Relaxed structures: CdZr on amorphous HfO2

The learned potential PET-MAD made the oxide and the electrode by melting and quenching. DFT then relaxed the atoms toward forces of 0.1 eV/Å.

A periodic stack of oxide and electrode (Cd27Hf42O84Zr27), relaxed in r2SCAN:
180
Lattice="10.5 0 0 0 10.5 0 0 0 26.1833" pbc="T T T"
O 4.007 4.233 0.089
O 6.445 5.235 0.083
O 1.728 6.373 0.055
O 8.663 3.73 0.351
Hf 6.692 3.168 0.587
Hf 5.459 0.141 0.712
O 9.99 5.863 0.897
O 4.363 8.933 0.858
Hf 5.985 7.24 0.998
O 9.666 8.728 1.024
O 1.784 8.84 1.061
O 7.033 9.256 1.106
O 4.896 2.106 1.206
Hf 0.087 3.943 1.278
O 2.392 0.925 1.366
O 4.13 6.525 1.355
Hf 0.341 10.417 1.399
O 2.17 3.464 1.65
Hf 0.707 7.205 1.898
O 10.441 2.045 2.05
O 7.71 6.482 1.954
Hf 3.809 4.732 2.177
O 5.789 4.253 2.31
O 7.331 2.188 2.354
O 5.176 0.091 2.706
Hf 8.168 8.529 2.69
Hf 3.224 9.482 2.791
O 9.241 10.429 2.849
O 0.808 5.254 2.907
O 6.063 7.8 3.084
Hf 1.974 1.942 3.187
O 2.251 7.675 3.288
O 1.258 10.314 3.28
Hf 5.584 2.026 3.404
O 9.991 7.875 3.448
O 3.7 3.053 3.587
Hf 8.913 1.8 3.69
Hf 7.111 5.106 3.745
O 8.8 4.041 3.752
O 3.309 0.709 4.133
O 3.963 5.58 4.095
O 0.397 2.579 4.379
O 4.027 8.826 4.623
O 7.784 9.207 4.58
O 7.06 1.39 4.716
Hf 0.187 4.552 4.715
Hf 10.419 9.524 4.743
O 5.973 3.787 4.783
O 7.401 6.491 5.147
Hf 6.056 8.199 5.06
Hf 3.128 7.054 5.186
O 9.41 0.643 5.377
Hf 4.013 3.98 5.601
O 1.96 4.303 5.551
O 1.582 9.797 5.902
O 1.34 6.932 6.008
Hf 3.499 0.073 6.078
Hf 7.586 0.112 6.248
O 5.539 10.059 6.183
O 9.815 8.485 6.346
O 3.728 2.072 6.437
O 9.778 5.127 6.423
O 4.959 7.124 6.406
Hf 8.693 6.942 6.984
O 7.309 8.582 7.116
Zr 1.579 5.326 7.423
Cd 6.484 3.612 7.604
Zr 1.054 8.484 7.593
Zr 5.275 8.64 8.031
Zr 4.446 5.725 8.129
Zr 3.656 2.73 8.521
Zr 9.366 4.247 8.453
Cd 8.162 1.583 8.746
Cd 2.998 10.273 9.192
Zr 8.23 9.133 9.344
Cd 7.134 6.185 9.548
Cd 5.706 0.506 9.844
Zr 0.567 1.704 9.766
Cd 2.701 7.394 9.833
Zr 10.089 6.756 9.914
Zr 1.547 4.367 10.45
Zr 6.17 3.284 10.586
Zr 0.571 9.571 10.967
Zr 5.553 8.291 11.136
Zr 9.12 4.032 11.249
Cd 4.187 5.345 11.225
Zr 3.298 1.863 11.495
Zr 8.39 0.737 11.7
Zr 8.761 8.206 12.422
Cd 6.891 5.807 12.508
Zr 1.35 6.975 12.508
Cd 3.202 9.436 12.686
Zr 5.731 0.775 12.927
Zr 0.299 1.943 12.873
Cd 4.93 3.653 13.607
Zr 7.905 3.066 13.726
Cd 2.03 4.178 13.772
Zr 9.685 5.418 13.871
Cd 4.076 6.672 13.854
Cd 0.433 9.539 14.111
Cd 6.291 8.542 14.15
Cd 2.968 1.38 14.453
Zr 8.138 0.399 14.975
Cd 6.705 5.403 15.491
Cd 1.588 6.533 15.492
Cd 10.336 2.917 15.638
Cd 8.73 8.073 15.704
Cd 5.032 10.458 15.872
Cd 6.33 2.463 16.405
Cd 2.428 9.316 16.445
Cd 3.967 4.251 16.549
Cd 9.242 5.508 16.792
Cd 10.056 0.102 17.236
Zr 2.077 1.695 17.274
Cd 5.954 7.559 17.36
Zr 1.25 4.514 17.974
Zr 0.323 7.712 17.953
Cd 3.255 6.979 18.085
Zr 8.928 2.907 18.244
O 2.665 1.176 19.222
O 7.555 4.204 19.271
O 7.256 7.788 19.521
Hf 8.414 6.173 19.702
O 10.127 7.486 19.828
O 5.491 10.267 19.919
Hf 1.078 2.22 20.06
O 9.54 2.209 20.144
O 1.695 4.159 20.105
O 4.511 3.004 20.507
Hf 4.108 0.931 20.614
Hf 1.079 6.154 20.743
Hf 6.213 4.057 20.826
Hf 6.881 9.201 20.872
O 8.872 10.01 20.894
O 9.696 5.409 21.167
O 3.114 6.252 21.213
O 7.208 5.701 21.331
O 3.108 9.877 21.681
Hf 8.72 1.358 21.846
O 2.34 2.056 21.804
Hf 3.109 4.003 21.934
O 7.422 3.093 22.023
O 6.913 0.49 22.067
O 1.133 7.859 22.051
O 5.349 8.185 22.226
Hf 9.961 8.984 22.34
Hf 3.256 7.886 22.379
O 8.079 8.083 22.369
O 4.973 4.664 22.502
O 1.356 4.941 22.527
O 0.068 0.493 22.65
O 4.65 1.297 22.687
Hf 8.649 4.755 22.703
O 9.751 3.056 23.009
Hf 3.022 0.456 23.448
Hf 6.648 7.695 23.723
Hf 6.297 1.178 23.935
O 7.193 5.641 23.93
O 8.41 1.075 23.974
O 3.001 6.494 24.017
O 3.09 3.76 24.07
O 3 9.054 24.206
O 9.816 5.519 24.297
O 9.66 9.005 24.264
Hf 10.357 1.743 24.373
Hf 1.433 5.163 24.476
O 6.528 9.64 24.52
Hf 5.031 4.88 24.555
O 6.078 3.125 24.738
O 1.8 1.31 24.764
O 5.117 7.08 25.125
O 4.331 0.896 25.186
O 0.827 3.472 25.608
O 7.707 7.62 25.577
Hf 8.387 9.735 25.587
Hf 8.431 5.757 25.845
Hf 3.154 7.722 25.788
O 9.858 0.668 26.031
O 7.023 1.12 26.058
Hf 3.053 2.403 26.098

A periodic stack of oxide and electrode (Cd27Hf42O84Zr27), relaxed in r2SCAN:
180
Lattice="10.5 0 0 0 10.5 0 0 0 26.0575" pbc="T T T"
O 2.625 7.938 0.248
Hf 4.798 5.603 0.359
Hf 0.946 1.032 0.511
Hf 7.728 3.677 0.68
O 7.178 9.219 0.73
O 9.029 0.817 0.841
O 9.106 7.45 0.795
Hf 3.74 2.76 0.936
O 6.836 5.468 0.883
O 5.283 1.221 1.122
O 0.377 9.488 1.09
O 1.635 3.184 1.345
Hf 0.8 7.411 1.273
O 5.11 7.357 1.384
O 2.554 0.186 1.505
Hf 3.816 9.154 1.537
Hf 7.152 7.387 1.676
O 4.235 4.558 2.009
O 9.302 3.453 2.294
O 0.449 1.29 2.533
O 7.075 2.74 2.471
O 0.729 5.871 2.622
Hf 8.92 1.349 2.808
O 2.373 8.19 2.81
O 3.845 2.319 3
O 7.308 0.193 3.077
O 10.33 8.143 3.091
Hf 5.649 1.312 3.218
Hf 0.708 3.766 3.197
Hf 0.889 9.922 3.265
O 4.553 9.938 3.304
O 7.815 5.912 3.357
O 6.881 8.172 3.455
Hf 4.181 4.069 4.023
Hf 7.901 3.96 4.146
O 2.334 4.738 4.095
O 9.571 10.315 4.096
Hf 9.733 6.665 4.23
O 4.649 6.078 4.314
Hf 2.552 6.735 4.256
O 9.833 4.65 4.549
O 5.887 3.074 4.628
O 1.103 2.585 4.702
O 8.666 2.217 4.824
O 2.136 10.439 4.775
Hf 7.619 9.658 4.859
Hf 6.467 6.805 4.992
O 5.907 0.579 5.185
Hf 4.194 9.681 5.313
O 0.881 6.886 5.392
O 8.45 7.72 5.415
O 3.139 8.022 5.708
O 5.88 8.579 5.729
O 7.271 5.081 5.779
Hf 2.011 1.557 6.038
O 3.572 3.155 5.983
Hf 5.326 2.12 6.546
O 3.821 0.638 6.641
O 8.21 10.398 6.604
Hf 8.978 1.623 6.791
Cd 0.389 4.44 7.032
O 0.413 1.23 7.089
O 7.194 2.602 7.175
Zr 1.909 7.153 7.304
Cd 9.05 7.308 7.649
Zr 3.687 4.457 7.724
Zr 7.007 4.568 7.81
Cd 4.951 7.048 8.215
Cd 5.761 9.606 9.174
Cd 2.944 9.388 9.373
Cd 0.524 0.876 9.61
Cd 4.6 1.877 9.612
Zr 9.895 5.162 9.62
Cd 1.977 3.353 9.904
Zr 0.207 8.295 9.903
Cd 8.513 2.503 10.026
Cd 2.412 6.256 10.136
Zr 7.543 7.081 10.186
Cd 8.26 10.114 10.181
Cd 5.211 4.791 10.416
Zr 2.616 1.222 11.974
Zr 7.85 4.726 12.144
Cd 2.361 8.592 12.074
Zr 5.271 10.126 12.098
Zr 10.33 6.421 12.194
Cd 5.098 7.07 12.225
Cd 10.353 10.315 12.271
Zr 0.09 3.188 12.401
Cd 5.319 2.728 12.466
Cd 2.815 4.614 12.511
Cd 7.924 1.361 12.719
Zr 7.802 8.405 12.755
Zr 5.649 5.122 14.442
Cd 0.268 8.42 14.367
Zr 2.916 6.902 14.501
Cd 3.053 10.111 14.513
Zr 5.758 1.049 14.843
Zr 0.315 1.493 14.809
Zr 3.171 2.83 14.905
Zr 8.539 6.406 14.872
Zr 8.33 3.223 15.054
Zr 5.743 8.179 15.163
Zr 0.87 4.542 15.29
Zr 8.314 10.068 15.253
Zr 0.732 10.005 16.79
Cd 5.929 3.011 17.049
Zr 3.576 5.418 17.005
Zr 0.772 6.998 17.12
Cd 3.443 1.023 17.226
Cd 6.686 5.896 17.188
Cd 3.437 8.529 17.169
Cd 8.421 8.205 17.494
Cd 9.23 4.608 17.567
Cd 5.954 10.2 17.57
Zr 0.791 2.436 17.732
Zr 8.548 1.145 17.932
O 0.247 0.373 18.767
O 3.631 5.224 19.15
Hf 1.612 5.128 19.368
O 0.543 6.891 19.388
Hf 0.715 9.015 19.622
O 4.233 2.41 19.717
O 1.34 3.027 19.789
O 9.095 8.77 19.871
O 8.072 1.184 19.97
Hf 5.404 5.647 20.009
O 5.096 7.638 20.095
Hf 2.683 1.395 20.229
O 6.512 3.783 20.27
Hf 5.994 1.758 20.405
O 2.479 9.747 20.453
O 9.769 4.747 20.699
Hf 9.305 6.865 21.04
Hf 4.511 9.223 21.045
O 6.254 10.193 20.972
O 7.327 6.035 21.082
Hf 8.238 9.96 21.201
O 2.054 5.103 21.419
O 0.311 8.189 21.615
O 4.151 0.838 21.662
Hf 7.952 4.096 21.684
Hf 0.68 3.613 21.844
O 4.756 5.729 21.956
O 1.767 1.876 22.107
O 7.87 8.197 22.131
O 6.89 2.284 22.291
O 9.707 0.107 22.48
O 9.44 2.942 22.681
O 4.957 8.447 22.848
O 9.343 5.958 22.872
Hf 6.425 6.878 22.922
Hf 3.123 5.359 23.155
O 4.02 3.362 23.321
O 6.905 4.75 23.335
Hf 0.619 9.234 23.267
Hf 3.253 1.402 23.495
O 2.235 7.185 23.466
O 1.371 4.234 23.662
O 2.537 9.905 23.664
Hf 5.921 3.072 23.911
Hf 9.211 1.49 24.114
O 5.168 1.146 24.218
O 4.625 6.419 24.5
O 10.028 8.213 24.533
Hf 3.579 8.251 24.454
O 7.932 10.382 24.548
O 7.332 7.12 24.678
O 0.114 0.104 24.848
Hf 9.158 6.356 24.801
O 7.524 2.341 25.156
O 0.017 2.466 25.329
O 2.654 1.798 25.445
Hf 1.034 4.202 25.639
Hf 6.242 0.233 25.678
O 3.067 4.613 25.731
O 9.178 4.556 25.722
O 4.689 9.467 25.733
O 0.618 6.135 25.786
O 5.478 3.623 25.922
Hf 9.087 9.412 26.005

A periodic stack of oxide and electrode (Cd27Hf42O84Zr27), relaxed in r2SCAN:
180
Lattice="10.5 0 0 0 10.5 0 0 0 26.196" pbc="T T T"
Hf 5.315 1.534 0.068
Hf 8.473 8.73 0.115
Hf 7.995 4.174 0.262
Hf 5.446 6.419 0.31
O 1.636 10.376 0.572
O 4.143 -0.001 0.824
O 6.706 8.187 0.846
O 1.319 4.96 1.047
O 9.663 7.328 1.023
O 6.729 0.461 1.143
O 1.755 7.597 1.218
O 4.25 8.036 1.314
O 6.926 5.432 1.467
O 10.231 1.797 1.631
O 2.306 2.673 1.603
O 4.87 2.734 1.58
O 9.435 4.596 1.65
O 9.337 9.768 1.638
O 4.101 5.478 1.802
O 7.708 2.867 1.97
Hf 5.56 9.539 2.146
Hf 2.467 0.678 2.27
Hf 8.357 1.033 2.39
Hf 0.502 3.565 2.417
Hf 0.054 8.086 2.685
Hf 3.308 7.026 2.797
Hf 4.365 3.858 3.101
O 1.283 9.737 3.094
Hf 8.031 4.906 3.222
O 4.057 10.475 3.355
O 7.005 10.247 3.53
O 9.443 6.54 3.569
O 4.823 8.118 3.703
O 1.588 7.165 3.833
O 1.466 1.583 3.859
O 1.976 4.2 3.855
O 6.052 4.37 3.915
O 9.485 3.715 4.112
O 9.153 1.058 4.34
O 3.769 5.81 4.487
O 9.807 8.882 4.501
O 4.124 2.584 4.719
O 7.335 6.259 4.699
Hf 0.601 10.401 4.963
Hf 4.245 9.427 5.218
Hf 1.722 5.769 5.327
Hf 7.588 0.162 5.448
Hf 2.189 2.722 5.359
Hf 5.552 5.941 5.547
Hf 8.925 7.296 5.455
O 2.388 9.791 5.66
O 5.495 0.318 5.919
O 7.329 2.236 5.974
Hf 9.422 2.721 5.97
O 7.528 8.743 6.018
O 0.747 4.045 6.091
O 0.718 1.58 6.24
O 0.13 6.597 6.252
O 4.944 7.777 6.309
Hf 5.358 2.385 6.463
O 5.116 4.362 6.678
O 2.563 5.569 7.127
O 3.118 2.558 7.214
Zr 6.544 8.152 7.752
Cd 7.876 5.555 7.938
Cd 9.338 10.496 7.876
Zr 0.302 5.101 7.958
Zr 1.259 1.938 8.349
Zr 3.55 4.343 8.467
Cd 3.596 7.694 8.974
Zr 8.951 2.942 9.276
Cd 4.888 10.094 9.34
Cd 5.709 2.153 9.518
Cd 9.061 7.81 9.465
Cd 0.999 9.664 9.61
Cd 6.3 4.821 10.14
Cd 1.162 6.864 10.194
Zr 7.955 10.342 10.415
Zr 1.278 3.891 10.604
Cd 2.899 1.189 10.83
Zr 6.133 7.75 10.818
Zr 9.127 5.424 11.331
Cd 3.852 5.906 11.272
Zr 10.453 1.404 11.519
Cd 7.362 2.59 11.888
Zr 2.889 8.854 11.86
Zr 5.616 0.081 12.229
Zr 4.379 3.282 12.244
Zr 10.489 8.741 12.665
Cd 1.541 6.032 12.912
Zr 7.85 7.921 13.098
Zr 6.559 5.249 13.355
Cd 8.393 0.447 13.569
Zr 4.797 7.735 13.585
Cd 1.663 3.245 13.711
Cd 9.232 3.317 13.789
Zr 3.525 0.509 14.092
Cd 0.603 0.696 14.482
Zr 9.714 6.161 14.745
Zr 5.833 2.471 14.767
Zr 2.048 8.271 14.771
Zr 3.741 5.227 14.895
Cd 6.382 9.785 15.153
Zr 9.469 8.997 15.857
Zr 6.829 6.894 16.038
Cd 8.016 4.186 16.288
Cd 0.369 3.615 16.375
Cd 3.13 2.598 16.451
Cd 7.784 1.323 16.689
Cd 1.62 6.227 16.826
Cd 2.178 10.304 16.939
Cd 4.21 7.95 16.991
Cd 5.338 4.423 17.209
Zr 4.979 0.371 17.453
Cd 10.272 0.898 17.679
Zr 9.192 6.632 17.972
Zr 7.685 9.169 18.34
O 0.125 7.233 19.349
Hf 6.41 6.323 19.359
O 4.703 0.274 19.582
O 8.384 5.595 19.85
O 0.701 0.974 19.907
Hf 2.675 1.068 19.854
Hf 0.471 9.136 20.042
O 8.928 9.702 20.049
O 6.586 8.302 20.101
O 2.518 9.465 20.069
O 5.941 4.567 20.196
O 4.465 6.741 20.178
O 3.879 2.744 20.272
O 7.045 2.089 20.442
O 9.597 3.131 20.449
Hf 4.444 8.777 20.453
O 1.853 5.032 20.612
Hf 3.827 4.782 20.711
Hf 7.821 3.858 21.01
Hf 0.188 5.991 20.98
Hf 5.376 1.537 21.228
Hf 9.952 1.498 21.52
O 1.128 7.564 21.716
Hf 7.787 9.066 21.666
O 5.771 10.023 21.826
O 8.895 7.444 21.877
O 0.439 9.989 21.878
O 3.251 0.944 21.966
O 3.712 8.497 22.343
O 8.405 0.316 22.528
O 4.161 4.592 22.598
O 0.893 2.387 22.669
O 7.087 4.977 22.677
O 9.871 5.211 22.668
O 8.749 2.801 22.829
O 6.018 2.403 22.949
Hf 1.752 8.924 23.037
O 6.911 8.11 23.389
Hf 8.303 6.428 23.562
Hf 5.171 9.163 23.718
Hf 2.445 1.401 23.76
Hf 5.598 4.225 23.892
Hf 10.4 3.699 23.992
Hf 7.744 1.448 24.087
O 0.922 0.134 24.234
O 3.296 10.023 24.355
O 6.053 0.276 24.643
O 1.457 4.967 24.71
O 9.366 7.664 24.806
O 1.612 7.868 24.8
O 3.826 2.364 24.987
O 6.796 5.674 25.096
O 4.596 7.84 25.123
O 9.359 5.132 25.185
O 8.793 0.018 25.323
O 1.268 2.499 25.252
O 9.212 2.51 25.285
O 6.648 2.919 25.386
O 4.353 4.946 25.48
Hf 0.042 0.899 25.936
Hf 0.479 6.468 25.884
Hf 2.641 3.918 26.058
Hf 2.929 8.848 26.113
